Relaxed crystal structures

Sr2TeCl2 (P-3m1), relaxed in r2SCAN+rVV10:
{"group": "P-3m1", "cell": {"a": 4.778, "c": 7.995}, "sites": [["Sr", "2d", "1/3", "2/3", 0.2406], ["Te", "1a", 0, 0, 0], ["Cl", "2d", "1/3", "2/3", 0.626]]}

Na2SrS2 (P-3m1), relaxed in r2SCAN+rVV10:
{"group": "P-3m1", "cell": {"a": 4.413, "c": 7.209}, "sites": [["Sr", "1a", 0, 0, 0], ["Na", "2d", "1/3", "2/3", 0.6275], ["S", "2d", "1/3", "2/3", 0.2331]]}

Na2SrSe2 (P-3m1), relaxed in r2SCAN+rVV10:
{"group": "P-3m1", "cell": {"a": 4.59, "c": 7.487}, "sites": [["Sr", "1a", 0, 0, 0], ["Na", "2d", "1/3", "2/3", 0.6275], ["Se", "2d", "1/3", "2/3", 0.2323]]}

Sr2OF2 (P-3m1), relaxed in r2SCAN:
{"group": "P-3m1", "cell": {"a": 3.877, "c": 6.355}, "sites": [["Sr", "2d", "1/3", "2/3", 0.2237], ["O", "1a", 0, 0, 0], ["F", "2d", "1/3", "2/3", 0.6283]]}

Na2SrSe2 (P-3m1), relaxed in PBEsol:
{"group": "P-3m1", "cell": {"a": 4.585, "c": 7.458}, "sites": [["Sr", "1a", 0, 0, 0], ["Na", "2d", "1/3", "2/3", 0.6288], ["Se", "2d", "1/3", "2/3", 0.2289]]}
